Relaxed structures from a DFT study of a Si vacancy near the interface of SiO2 on Si(110)

They can include metastable forms and reference structures, such as a clean host or a free molecule. Learned potentials proposed many of the starting structures, and made any amorphous part.

A periodic cell (H6O73Si151), relaxed in r2SCAN:
230
Lattice="10.8886 0 0 0 11.5491 0 -0.1241 0.8352 31.0585" pbc="T T T"
Si 1.54 4.093 0.547
Si 1.517 0.319 0.607
Si 7.934 2.17 0.642
Si 7.961 6.089 0.629
Si 2.877 6.052 0.668
Si 1.447 7.903 0.659
Si 2.738 9.87 0.706
Si 6.647 0.212 0.848
Si 2.92 2.199 0.792
Si 6.691 8.045 0.841
Si 8.087 9.93 0.793
Si 6.674 4.14 0.854
Si 9.513 2.193 2.445
Si 0.04 4.109 2.446
Si 9.523 6.031 2.445
Si 0.021 0.287 2.484
Si 0.004 7.946 2.543
Si 9.55 9.895 2.617
Si 4.076 6.034 2.696
Si 4.004 9.874 2.696
Si 5.362 0.237 2.777
Si 4.067 2.195 2.809
Si 5.407 4.114 2.79
Si 5.395 7.984 2.769
Si 1.3 0.261 4.502
Si 8.193 2.178 4.465
Si 1.296 4.108 4.49
Si 8.198 6.022 4.46
Si 1.304 7.944 4.53
Si 6.829 0.25 4.591
Si 2.644 2.184 4.632
Si 6.842 4.103 4.606
Si 2.663 6.025 4.564
Si 6.835 7.948 4.6
Si 2.644 9.877 4.58
Si 8.19 9.877 4.56
Si 9.506 2.167 6.437
Si 10.859 4.096 6.448
Si 9.504 6.019 6.435
Si 5.432 0.245 6.493
Si 10.86 0.244 6.451
Si 4.061 2.172 6.512
Si 5.438 4.092 6.5
Si 4.061 6.011 6.477
Si -0.025 7.937 6.475
Si 5.431 7.937 6.497
Si 4.062 9.867 6.472
Si 9.511 9.864 6.498
Si 1.345 0.231 8.373
Si 6.781 0.234 8.42
Si 2.703 2.16 8.429
Si 8.143 2.16 8.378
Si 1.336 4.083 8.391
Si 6.782 4.083 8.422
Si 2.708 6.003 8.413
Si 8.14 6.01 8.368
Si 1.349 7.929 8.397
Si 6.774 7.927 8.43
Si 2.711 9.855 8.404
Si 8.137 9.852 8.415
Si 9.503 2.147 10.312
Si -0.029 4.077 10.326
Si 5.424 4.073 10.344
Si 9.502 6.005 10.295
Si -0.007 7.918 10.331
Si 4.069 9.842 10.333
Si 9.504 9.838 10.337
Si -0.025 11.77 10.294
Si 5.419 11.774 10.34
Si 4.057 2.154 10.355
Si 4.057 5.99 10.352
Si 5.421 7.915 10.362
Si 8.144 2.136 12.25
Si 8.146 5.996 12.225
Si 1.351 11.754 12.202
Si 2.683 2.153 12.269
Si 1.308 4.066 12.282
Si 6.793 4.066 12.256
Si 2.708 5.961 12.292
Si 1.357 7.904 12.269
Si 6.762 7.908 12.306
Si 2.706 9.839 12.251
Si 8.141 9.83 12.267
Si 6.781 11.764 12.257
Si 9.499 6.001 14.147
Si -0.004 11.752 14.107
Si 9.506 2.092 14.178
Si 4.055 2.162 14.185
Si -0.055 4.039 14.226
Si 5.496 4.02 14.219
Si 4.056 5.932 14.246
Si -0.004 7.902 14.194
Si 5.348 7.902 14.226
Si 9.51 9.821 14.189
Si 4.042 9.861 14.195
Si 5.405 11.792 14.167
Si 8.057 6.011 15.998
Si 8.006 9.8 16.022
Si 1.349 11.816 16.024
Si 6.992 3.902 16.08
Si 1.354 7.907 16.136
Si 2.672 9.855 16.115
Si 6.785 11.783 16.064
Si 2.758 2.157 16.153
Si 1.261 3.981 16.204
Si 2.671 5.901 16.184
Si 6.624 7.909 16.194
Si 8.442 1.924 16.263
Si 10.645 11.913 17.734
Si 9.453 6.264 17.817
Si 10.751 8.149 17.946
Si 9.341 10.012 17.89
Si 5.689 4.002 18.003
Si 4.154 5.856 18.047
Si 5.441 11.745 18
Si 4.188 2.174 18.061
Si -0.058 4.424 18.147
Si 3.883 9.999 18.133
Si 5.207 7.934 18.181
O 9.529 3.544 18.73
O 6.828 3.879 19.222
O 8.522 5.929 19.175
O 0.582 11.903 19.19
H 3.324 2.224 19.28
O 8.558 10.109 19.34
O 6.408 11.659 19.33
O 0.943 4.628 19.432
O 2.844 10.457 19.354
O 3.343 5.706 19.469
Si 8.343 4.352 19.557
O 6.063 7.718 19.59
Si 0.308 8.098 20.23
Si 1.508 10.946 20.159
Si 1.989 5.504 20.309
Si 7.447 10.845 20.252
O 0.762 9.598 20.649
O 1.36 6.942 20.701
H 9.909 7.856 20.897
O 8.647 4.128 21.112
Si 6.103 8.203 21.122
O 6.707 9.704 21.128
O 8.092 11.927 21.266
O 1.795 11.742 21.522
O 2.356 4.706 21.655
O 4.612 8.258 21.77
O 6.948 7.208 22.1
O 4.888 4.069 22.314
O 3.033 2.227 22.362
Si 3.299 3.802 22.578
Si 8.819 4.657 22.617
Si 7.671 0.898 22.741
O 6.548 2.056 22.681
O 9.215 6.235 22.72
Si 2.015 1.076 22.854
Si 6.074 3.483 23.266
O 9.998 3.831 23.325
O 7.376 4.438 23.342
Si 8.1 7.29 23.256
O 0.668 1.745 23.443
Si 4.424 8.361 23.378
O 8.386 8.888 23.434
O 8.973 1.412 23.516
O 7.024 11.224 23.545
O 3.143 9.257 23.732
Si 10.182 2.362 23.98
O 4.143 6.88 23.996
O 5.782 8.996 24.013
O 2.965 4.1 24.14
O 2.657 11.768 24.075
Si 7.206 9.762 24.166
O 0.754 10.12 24.607
Si 2.358 10.297 24.694
O 5.426 3.365 24.763
O 7.858 6.828 24.811
H 0.315 9.279 24.752
Si 3.994 3.841 25.371
Si 3.647 6.717 25.537
O 10.102 2.527 25.595
O 2.035 6.92 25.648
O 7.578 9.962 25.728
O 10.31 7.157 25.907
O 9.075 4.885 26.143
O 4.104 5.277 26.127
Si 8.826 6.48 26.067
O 2.883 10.098 26.226
H 6.702 0.756 26.274
O 3.407 2.697 26.339
O 4.374 7.91 26.337
Si 0.828 7.031 26.714
Si 9.464 3.442 26.764
Si 6.782 10.933 26.771
Si 4.068 9.338 27.036
O 5.311 10.338 26.976
O 8.129 2.807 27.433
O 8.137 7.053 27.41
O 1.413 1.333 27.547
O 1.045 8.328 27.643
Si 2.699 2.295 27.726
O 0.866 5.779 27.707
O 10.494 3.581 28.009
O 7.514 10.898 28.213
O 9.902 12.047 28.34
O 2.207 3.652 28.471
O 9.721 9.446 28.48
Si 0.812 4.461 28.615
O 3.849 8.932 28.598
O 3.742 1.476 28.659
O 7.357 4.97 28.702
Si 0.584 12.142 28.723
Si 7.445 3.372 28.789
Si 7.407 6.57 28.764
O 5.9 7.17 28.834
Si 0.397 9.198 28.826
O 5.928 2.843 28.874
O 1.155 10.631 28.887
Si 8.964 10.826 28.871
Si 4.749 8.022 29.603
Si 4.812 2.053 29.721
O 8.306 2.94 30.106
O 8.285 6.994 30.075
O 0.72 1.344 30.156
O 0.578 4.84 30.169
O 0.513 8.519 30.286
O 3.754 7.02 30.405
O 8.87 10.895 30.48
O 5.538 0.886 30.569
O 5.513 9.009 30.631
H 3.553 10.704 30.621
O 4.018 3.036 30.73
H 5.587 5.03 30.783

A periodic cell (H6O73Si151, charge +1, net moment 1 μB), relaxed in r2SCAN:
230
Lattice="10.8886 0 0 0 11.5491 0 -0.1241 0.8352 31.0585" pbc="T T T"
Si 1.541 4.095 0.541
Si 1.518 0.323 0.599
Si 7.933 2.171 0.634
Si 7.969 6.09 0.624
Si 2.875 6.052 0.675
Si 1.448 7.906 0.662
Si 2.736 9.874 0.7
Si 6.643 0.216 0.845
Si 2.923 2.201 0.779
Si 6.677 4.144 0.845
Si 6.703 8.046 0.845
Si 8.087 9.938 0.795
Si 9.51 2.203 2.436
Si 0.036 4.118 2.435
Si 9.524 6.042 2.442
Si 0.019 0.3 2.479
Si 0.001 7.959 2.543
Si 9.55 9.909 2.617
Si 4.074 6.047 2.699
Si 4 9.886 2.691
Si 5.353 0.25 2.77
Si 4.063 2.208 2.8
Si 5.404 4.126 2.78
Si 5.392 7.998 2.766
Si 1.293 0.28 4.497
Si 8.185 2.196 4.451
Si 1.288 4.127 4.479
Si 8.19 6.041 4.451
Si 1.297 7.963 4.527
Si 6.82 0.269 4.582
Si 2.634 2.204 4.621
Si 6.836 4.122 4.595
Si 2.654 6.045 4.559
Si 6.829 7.969 4.597
Si 2.635 9.896 4.574
Si 8.182 9.897 4.554
Si 10.849 0.27 6.447
Si 9.495 2.193 6.421
Si 10.845 4.122 6.432
Si 9.492 6.046 6.425
Si 5.417 0.272 6.479
Si 4.048 2.199 6.5
Si 5.423 4.118 6.483
Si 4.049 6.039 6.467
Si 5.417 7.965 6.488
Si 10.85 7.964 6.467
Si 4.049 9.894 6.466
Si 9.501 9.892 6.493
Si 1.33 0.265 8.374
Si 6.761 0.268 8.405
Si 2.688 2.193 8.417
Si 8.122 2.192 8.352
Si 1.324 4.117 8.371
Si 6.764 4.117 8.403
Si 2.692 6.038 8.397
Si 8.119 6.043 8.352
Si 1.333 7.964 8.388
Si 6.756 7.963 8.421
Si 2.695 9.889 8.397
Si 8.117 9.888 8.403
Si 4.039 2.191 10.344
Si 9.484 2.188 10.278
Si 5.403 4.114 10.323
Si 10.838 4.118 10.298
Si 4.04 6.035 10.335
Si 9.481 6.045 10.274
Si -0.04 7.963 10.311
Si 4.044 9.886 10.332
Si 9.479 9.882 10.324
Si 5.4 11.812 10.326
Si 10.84 11.809 10.294
Si 5.401 7.961 10.352
Si 8.12 2.18 12.209
Si 1.292 4.118 12.243
Si 6.772 4.117 12.232
Si 8.13 6.043 12.205
Si 1.312 7.962 12.248
Si 2.67 9.884 12.249
Si 1.313 11.805 12.22
Si 6.762 11.806 12.243
Si 2.653 2.196 12.252
Si 2.664 6.032 12.252
Si 6.746 7.953 12.293
Si 8.123 9.875 12.261
Si 9.496 2.17 14.129
Si 5.39 4.12 14.136
Si 9.485 6.054 14.125
Si -0.037 11.799 14.149
Si 5.359 11.825 14.134
Si 4.026 2.208 14.162
Si 10.827 4.103 14.181
Si 3.987 6.017 14.204
Si 5.345 7.949 14.22
Si -0.018 7.953 14.198
Si 4.02 9.888 14.184
Si 9.493 9.867 14.19
Si 8.082 2.158 15.966
Si 6.789 4.11 16.02
Si 8.06 6.093 15.981
Si 8.006 9.897 16.026
Si 1.431 11.835 16.002
Si 1.341 7.937 16.148
Si 6.7 11.83 16.051
Si 2.771 2.212 16.156
Si 1.237 4.006 16.154
Si 2.649 5.931 16.17
Si 6.641 7.978 16.187
Si 2.723 9.846 16.164
Si 9.456 6.263 17.821
Si 9.303 10.007 17.937
Si 0.147 11.513 17.887
Si 5.615 4.05 18.035
Si 10.774 8.148 17.994
Si 5.433 11.775 18.028
Si 4.161 2.193 18.086
Si 10.808 4.372 18.098
Si 4.09 5.898 18.066
Si 5.266 7.911 18.178
Si 3.987 9.944 18.184
O 9.473 3.515 18.64
O 6.806 3.895 19.191
O 8.53 5.914 19.168
H 3.278 2.239 19.29
O 0.881 11.578 19.321
O 6.445 11.703 19.322
O 0.966 4.439 19.358
O 3.192 5.857 19.441
O 8.554 10.111 19.382
Si 8.33 4.332 19.529
O 6.084 7.684 19.602
O 3.106 10.245 19.561
Si 1.91 5.38 20.287
Si 0.267 8.007 20.313
Si 7.429 10.86 20.281
Si 1.776 10.685 20.384
O 1.075 6.676 20.765
O 1 9.352 20.835
H 9.81 7.973 20.901
O 8.667 4.095 21.073
Si 6.1 8.189 21.135
O 6.661 9.711 21.11
O 8.1 11.916 21.292
O 2.392 4.56 21.571
O 1.953 11.562 21.696
O 4.614 8.233 21.787
O 6.971 7.203 22.089
O 4.916 4.019 22.293
O 3.092 2.145 22.401
Si 3.334 3.732 22.565
Si 8.841 4.623 22.588
O 6.567 2.02 22.722
O 9.228 6.203 22.692
Si 7.692 0.869 22.782
Si 2.081 1.02 22.961
Si 6.094 3.46 23.274
O 10.021 3.784 23.279
O 7.4 4.411 23.312
Si 8.123 7.261 23.25
O 0.697 1.703 23.43
Si 4.441 8.35 23.4
O 8.416 8.859 23.436
O 9.006 1.371 23.539
O 7.049 11.18 23.561
O 3.192 9.289 23.759
Si 10.215 2.334 23.979
O 4.133 6.872 24.005
O 5.819 8.952 24.016
O 2.981 4.082 24.109
Si 7.237 9.721 24.188
O 2.686 11.781 24.236
O 0.78 10.096 24.616
H 0.336 9.256 24.746
O 5.436 3.375 24.764
O 7.872 6.794 24.797
Si 2.38 10.275 24.761
Si 3.991 3.83 25.363
Si 3.645 6.71 25.55
O 10.138 2.527 25.587
O 2.038 6.942 25.653
O 7.598 9.925 25.749
O 10.313 7.148 25.9
O 9.091 4.868 26.136
O 4.079 5.26 26.126
Si 8.836 6.462 26.065
H 6.708 0.723 26.25
O 3.399 2.681 26.318
O 2.872 10.037 26.289
O 4.401 7.881 26.353
Si 0.826 7.026 26.719
Si 9.481 3.428 26.762
Si 6.789 10.909 26.774
O 5.318 10.313 26.975
Si 4.087 9.3 27.067
O 8.142 2.79 27.423
O 8.14 7.039 27.402
O 1.42 1.313 27.542
Si 2.704 2.279 27.715
O 0.876 5.755 27.684
O 1.027 8.307 27.666
O 10.503 3.564 28.012
O 7.509 10.903 28.22
O 9.903 12.043 28.335
O 2.215 3.635 28.463
O 9.707 9.443 28.492
O 3.755 1.468 28.643
Si 0.823 4.448 28.608
O 3.861 8.901 28.622
O 7.384 4.956 28.699
Si 0.585 12.133 28.722
Si 7.459 3.357 28.78
Si 7.423 6.555 28.765
O 5.914 7.148 28.849
Si 0.382 9.19 28.839
O 5.937 2.84 28.864
O 1.147 10.62 28.897
Si 8.961 10.831 28.876
Si 4.767 7.997 29.624
Si 4.819 2.051 29.709
O 0.722 1.345 30.15
O 8.311 2.923 30.102
O 8.301 6.988 30.072
O 0.59 4.843 30.158
O 0.496 8.516 30.302
O 3.772 7 30.429
O 8.872 10.911 30.485
O 5.54 0.886 30.564
O 5.524 9.001 30.637
H 3.559 10.706 30.621
O 4.02 3.033 30.718
H 5.59 5.036 30.775

A periodic cell (H6O73Si151, charge +2), relaxed in r2SCAN:
230
Lattice="10.8886 0 0 0 11.5491 0 -0.1241 0.8352 31.0585" pbc="T T T"
Si 1.542 4.093 0.535
Si 1.52 0.322 0.593
Si 7.937 2.167 0.632
Si 7.973 6.088 0.619
Si 2.879 6.048 0.673
Si 1.448 7.905 0.659
Si 2.741 9.87 0.694
Si 6.642 0.217 0.844
Si 2.928 2.199 0.775
Si 6.68 4.144 0.841
Si 6.704 8.047 0.843
Si 8.091 9.938 0.791
Si 9.511 2.204 2.438
Si 0.039 4.115 2.433
Si 9.525 6.043 2.442
Si 0.023 0.298 2.476
Si 0.005 7.957 2.543
Si 9.551 9.911 2.615
Si 4.075 6.048 2.698
Si 3.999 9.886 2.689
Si 5.354 0.247 2.771
Si 4.064 2.21 2.8
Si 5.409 4.122 2.777
Si 5.395 7.995 2.767
Si 8.192 6.041 4.449
Si 1.293 0.284 4.495
Si 8.185 2.195 4.451
Si 1.288 4.13 4.478
Si 1.298 7.966 4.527
Si 6.82 0.273 4.583
Si 2.637 2.203 4.621
Si 6.836 4.125 4.598
Si 2.657 6.042 4.559
Si 6.828 7.972 4.599
Si 2.637 9.895 4.573
Si 8.184 9.896 4.551
Si 10.85 0.271 6.446
Si 9.495 2.197 6.427
Si 10.846 4.123 6.432
Si 9.492 6.052 6.425
Si 5.418 0.273 6.479
Si 4.049 2.203 6.503
Si 5.424 4.119 6.485
Si 4.048 6.042 6.469
Si 5.417 7.966 6.489
Si 10.851 7.965 6.466
Si 4.048 9.898 6.467
Si 9.5 9.898 6.492
Si 1.328 0.272 8.377
Si 6.76 0.273 8.408
Si 2.686 2.198 8.418
Si 8.117 2.196 8.36
Si 1.321 4.123 8.373
Si 6.764 4.124 8.407
Si 2.69 6.042 8.398
Si 8.12 6.049 8.352
Si 1.331 7.972 8.39
Si 6.753 7.97 8.423
Si 2.692 9.896 8.397
Si 8.119 9.89 8.403
Si 4.036 2.2 10.349
Si 9.487 2.197 10.29
Si 5.398 4.122 10.321
Si 10.835 4.128 10.299
Si 4.036 6.046 10.337
Si 9.479 6.056 10.275
Si -0.038 7.97 10.314
Si 4.038 9.894 10.336
Si 9.477 9.889 10.327
Si 5.393 11.819 10.323
Si 10.839 11.814 10.298
Si 5.398 7.969 10.353
Si 8.098 2.191 12.213
Si 1.29 4.131 12.244
Si 6.768 4.136 12.235
Si 8.129 6.06 12.205
Si 1.307 11.814 12.228
Si 6.756 11.811 12.245
Si 2.645 2.204 12.253
Si 2.662 6.042 12.252
Si 1.31 7.974 12.255
Si 6.74 7.964 12.294
Si 2.667 9.896 12.254
Si 8.121 9.881 12.262
Si 9.519 2.185 14.136
Si 5.366 4.134 14.12
Si 9.479 6.073 14.125
Si 5.345 11.837 14.123
Si 4.014 2.217 14.168
Si 10.829 4.13 14.183
Si 3.975 6.037 14.211
Si -0.016 7.965 14.206
Si 5.344 7.961 14.224
Si 4.015 9.894 14.194
Si 9.485 9.874 14.192
Si -0.038 11.796 14.163
Si 7.951 2.2 15.823
Si 6.752 4.169 16.029
Si 8.061 6.125 15.982
Si 8.009 9.906 16.032
Si 1.433 11.836 16.016
Si 6.68 11.826 16.066
Si 2.764 2.219 16.164
Si 1.234 4.015 16.154
Si 2.642 5.94 16.177
Si 1.336 7.946 16.159
Si 6.631 7.995 16.196
Si 2.725 9.85 16.18
Si 9.452 6.269 17.828
Si 0.163 11.486 17.91
Si 10.777 8.151 18.012
Si 9.297 10.005 17.951
Si 4.146 2.199 18.099
Si 5.591 4.058 18.056
Si 10.795 4.368 18.092
Si 4.072 5.91 18.08
Si 5.422 11.785 18.051
Si 5.265 7.912 18.193
Si 3.993 9.941 18.203
O 9.446 3.508 18.599
O 6.795 3.895 19.19
O 8.522 5.909 19.164
H 3.26 2.246 19.299
O 0.897 11.538 19.337
O 6.456 11.715 19.321
O 0.947 4.418 19.353
O 3.153 5.869 19.436
O 8.546 10.106 19.389
Si 8.323 4.325 19.525
O 6.084 7.678 19.608
O 3.126 10.234 19.586
Si 1.886 5.361 20.293
Si 0.26 7.994 20.339
Si 7.426 10.861 20.293
Si 1.794 10.659 20.415
O 1.034 6.642 20.777
H 9.797 7.991 20.91
O 1.028 9.319 20.856
O 8.683 4.084 21.059
Si 6.096 8.187 21.144
O 6.644 9.714 21.105
O 8.103 11.914 21.298
O 2.388 4.532 21.56
O 1.956 11.546 21.717
O 4.609 8.227 21.791
O 6.975 7.202 22.086
O 4.913 4.009 22.283
O 3.097 2.131 22.406
Si 3.334 3.719 22.565
Si 8.844 4.618 22.58
O 6.569 2.014 22.724
O 9.229 6.198 22.679
Si 7.693 0.864 22.793
Si 2.084 1.013 22.977
Si 8.126 7.256 23.25
Si 6.093 3.457 23.269
O 10.018 3.777 23.276
O 7.397 4.411 23.291
O 0.698 1.701 23.431
Si 4.44 8.346 23.407
O 8.418 8.854 23.436
O 9.008 1.363 23.547
O 7.048 11.172 23.561
O 3.195 9.288 23.766
Si 10.216 2.329 23.982
O 4.132 6.867 24.008
O 5.824 8.942 24.015
O 2.98 4.078 24.105
Si 7.24 9.713 24.192
O 2.684 11.778 24.254
O 0.779 10.088 24.617
O 5.438 3.379 24.759
O 7.878 6.783 24.793
H 0.334 9.249 24.752
Si 2.377 10.268 24.771
Si 3.991 3.828 25.361
O 10.143 2.525 25.589
Si 3.645 6.706 25.553
O 2.039 6.942 25.654
O 7.598 9.92 25.752
O 10.315 7.145 25.901
O 9.094 4.864 26.139
O 4.076 5.254 26.128
Si 8.839 6.456 26.064
H 6.705 0.719 26.249
O 3.402 2.676 26.315
O 2.866 10.028 26.298
O 4.403 7.875 26.357
Si 0.827 7.022 26.719
Si 9.485 3.423 26.763
Si 6.787 10.906 26.775
O 5.317 10.307 26.978
Si 4.087 9.295 27.069
O 8.146 2.787 27.425
O 8.14 7.035 27.4
O 1.425 1.306 27.542
Si 2.708 2.274 27.711
O 0.879 5.748 27.682
O 1.025 8.3 27.673
O 10.505 3.556 28.015
O 7.508 10.903 28.222
O 9.906 12.04 28.331
O 2.219 3.628 28.466
O 9.705 9.439 28.499
O 3.759 1.465 28.644
Si 0.827 4.441 28.603
O 3.861 8.896 28.626
O 7.394 4.954 28.712
Si 0.587 12.128 28.718
Si 7.465 3.355 28.78
Si 7.427 6.554 28.762
Si 0.38 9.185 28.841
O 5.944 2.839 28.871
O 5.917 7.142 28.853
O 1.146 10.614 28.905
Si 8.961 10.831 28.872
Si 4.769 7.992 29.622
Si 4.822 2.048 29.706
O 0.722 1.34 30.149
O 8.317 2.919 30.106
O 8.303 6.995 30.073
O 0.594 4.839 30.157
O 0.495 8.51 30.306
O 3.777 6.994 30.432
O 8.872 10.919 30.484
O 5.54 0.882 30.567
O 5.523 8.995 30.641
H 3.566 10.705 30.617
O 4.027 3.031 30.72
H 5.592 5.026 30.772

A periodic cell (H6O73Si151, charge +2), relaxed in r2SCAN:
230
Lattice="10.8886 0 0 0 11.5491 0 -0.1241 0.8352 31.0585" pbc="T T T"
Si 1.552 4.093 0.542
Si 1.527 0.325 0.599
Si 7.942 2.175 0.636
Si 7.966 6.095 0.62
Si 2.883 6.055 0.666
Si 1.454 7.908 0.656
Si 2.745 9.874 0.7
Si 6.654 0.22 0.85
Si 2.936 2.201 0.786
Si 6.681 4.147 0.847
Si 6.696 8.054 0.832
Si 8.094 9.938 0.789
Si 9.518 2.206 2.445
Si 0.045 4.119 2.441
Si 9.528 6.045 2.442
Si 0.028 0.299 2.485
Si 0.009 7.958 2.541
Si 9.556 9.909 2.616
Si 4.082 6.047 2.696
Si 4.006 9.888 2.695
Si 5.365 0.248 2.779
Si 4.073 2.208 2.81
Si 5.414 4.123 2.786
Si 5.4 7.997 2.767
Si 1.299 0.281 4.509
Si 8.195 2.195 4.462
Si 1.296 4.129 4.489
Si 8.2 6.04 4.455
Si 1.306 7.964 4.528
Si 6.831 0.27 4.592
Si 2.644 2.202 4.63
Si 6.845 4.123 4.605
Si 2.666 6.042 4.562
Si 6.836 7.97 4.601
Si 2.645 9.895 4.58
Si 8.193 9.895 4.557
Si 9.507 2.193 6.44
Si 10.857 4.121 6.449
Si 9.502 6.048 6.432
Si 5.429 0.27 6.488
Si 10.86 0.268 6.466
Si 4.058 2.197 6.512
Si 5.434 4.115 6.493
Si 4.059 6.038 6.476
Si 5.428 7.963 6.497
Si 10.861 7.962 6.47
Si 4.059 9.895 6.475
Si 9.51 9.893 6.501
Si 1.339 0.265 8.403
Si 6.773 0.269 8.419
Si 2.698 2.191 8.429
Si 8.134 2.191 8.377
Si 1.335 4.116 8.393
Si 6.776 4.117 8.416
Si 2.702 6.037 8.409
Si 8.131 6.043 8.361
Si 1.343 7.966 8.395
Si 6.765 7.965 8.436
Si 2.705 9.89 8.406
Si 8.131 9.886 8.415
Si 9.508 2.186 10.312
Si -0.03 4.118 10.331
Si 5.41 4.112 10.331
Si 9.501 6.043 10.279
Si -0.028 7.965 10.318
Si 4.05 9.887 10.346
Si 9.488 9.884 10.342
Si -0.028 11.801 10.341
Si 5.404 11.812 10.333
Si 4.044 2.192 10.362
Si 4.049 6.038 10.351
Si 5.411 7.961 10.371
Si 8.114 2.175 12.232
Si 6.782 4.121 12.244
Si 8.15 6.041 12.204
Si 2.654 2.188 12.269
Si 1.307 4.124 12.293
Si 2.678 6.041 12.271
Si 6.769 7.949 12.307
Si 1.322 7.969 12.258
Si 2.689 9.884 12.27
Si 8.138 9.876 12.281
Si 1.316 11.803 12.294
Si 6.766 11.799 12.255
Si 5.343 4.11 14.101
Si 9.522 6.063 14.111
Si 5.357 11.818 14.133
Si 4.008 2.188 14.186
Si 9.537 2.163 14.162
Si 3.98 6.029 14.241
Si -0.008 7.979 14.207
Si 4.052 9.861 14.203
Si 9.499 9.892 14.211
Si -0.044 4.102 14.251
Si 5.401 7.941 14.251
Si 0.012 11.787 14.274
Si 7.919 2.208 15.794
Si 8.001 6.06 15.887
Si 6.681 4.14 16.028
Si 1.352 7.932 16.142
Si 8.133 9.982 16.126
Si 6.696 11.822 16.074
Si 2.757 2.171 16.173
Si 2.606 5.909 16.19
Si 2.757 9.83 16.161
Si 1.432 11.759 16.199
Si 1.207 3.972 16.265
Si 6.7 8.066 16.26
Si 9.089 6.686 17.76
Si 10.77 8.219 17.968
Si 9.505 10.258 18.029
Si 4.162 2.201 18.104
Si 5.553 4.105 18.072
Si 4.015 5.92 18.076
Si 5.445 11.792 18.062
Si 5.255 7.909 18.215
Si 4.006 9.949 18.18
Si 0.419 11.794 18.346
Si 0.081 3.438 18.356
O 9.355 3.753 18.438
O 0.189 1.85 18.68
O 6.789 4.099 19.184
O 8.561 6.099 19.167
H 3.277 2.232 19.308
O 6.475 11.728 19.335
O 3.04 5.808 19.387
O 8.591 10.152 19.387
O 0.839 4.318 19.484
Si 8.327 4.496 19.474
O 3.071 10.269 19.507
O 6.094 7.634 19.61
Si 1.645 10.721 20.175
Si 1.808 5.334 20.31
Si 0.199 7.991 20.294
Si 7.452 10.864 20.292
O 0.963 6.638 20.742
O 0.964 9.35 20.721
H 9.744 8.004 20.881
O 8.757 4.21 20.978
Si 6.113 8.174 21.137
O 6.665 9.696 21.074
O 8.109 11.906 21.324
O 1.736 11.666 21.471
O 2.36 4.609 21.617
O 4.623 8.198 21.77
O 6.995 7.194 22.081
O 3.004 2.14 22.305
O 4.872 3.987 22.259
Si 8.845 4.652 22.541
Si 3.293 3.707 22.556
O 6.543 2.016 22.691
O 9.249 6.221 22.7
Si 7.656 0.859 22.803
Si 1.978 1.004 22.82
Si 6.075 3.464 23.228
O 9.976 3.762 23.238
O 7.373 4.428 23.188
Si 8.132 7.269 23.258
O 0.631 1.684 23.385
Si 4.429 8.308 23.384
O 8.398 8.871 23.435
O 8.942 1.365 23.602
O 6.985 11.17 23.556
O 3.157 9.219 23.717
Si 10.174 2.328 23.973
O 4.136 6.83 23.994
O 5.8 8.925 24.005
O 2.623 11.706 24.035
O 2.974 4.013 24.113
Si 7.206 9.715 24.188
O 0.749 10.046 24.581
O 5.458 3.398 24.735
Si 2.349 10.24 24.683
O 7.875 6.79 24.796
H 0.297 9.244 24.853
Si 4.007 3.809 25.357
Si 3.639 6.691 25.54
O 10.148 2.547 25.577
O 2.032 6.915 25.646
O 7.58 9.923 25.742
O 10.313 7.157 25.905
O 9.094 4.874 26.138
O 4.074 5.242 26.117
Si 8.838 6.466 26.068
O 2.882 10.062 26.211
H 6.712 0.728 26.256
O 3.45 2.654 26.326
O 4.381 7.882 26.329
Si 0.829 7.027 26.718
Si 9.49 3.434 26.762
Si 6.784 10.912 26.774
Si 4.071 9.312 27.028
O 5.309 10.32 26.966
O 8.153 2.797 27.427
O 8.137 7.044 27.401
O 1.43 1.322 27.543
O 1.044 8.326 27.643
Si 2.721 2.28 27.715
O 0.868 5.777 27.71
O 10.517 3.566 28.008
O 7.515 10.894 28.215
O 9.911 12.045 28.335
O 2.232 3.648 28.442
O 9.722 9.445 28.489
Si 0.836 4.45 28.605
O 3.851 8.913 28.59
O 3.754 1.467 28.665
O 7.375 4.961 28.703
Si 0.594 12.139 28.719
Si 7.465 3.364 28.782
Si 7.414 6.561 28.76
O 5.907 7.158 28.837
Si 0.399 9.196 28.828
O 5.948 2.832 28.872
O 1.16 10.627 28.895
Si 8.969 10.83 28.869
Si 4.756 8.014 29.599
Si 4.826 2.051 29.718
O 8.321 2.937 30.107
O 8.291 6.996 30.071
O 0.729 1.346 30.153
O 0.605 4.824 30.164
O 0.518 8.514 30.289
O 3.764 7.017 30.413
O 8.876 10.911 30.48
O 5.544 0.886 30.578
O 5.516 9.007 30.626
H 3.57 10.708 30.623
O 4.034 3.039 30.729
H 5.59 5.033 30.781
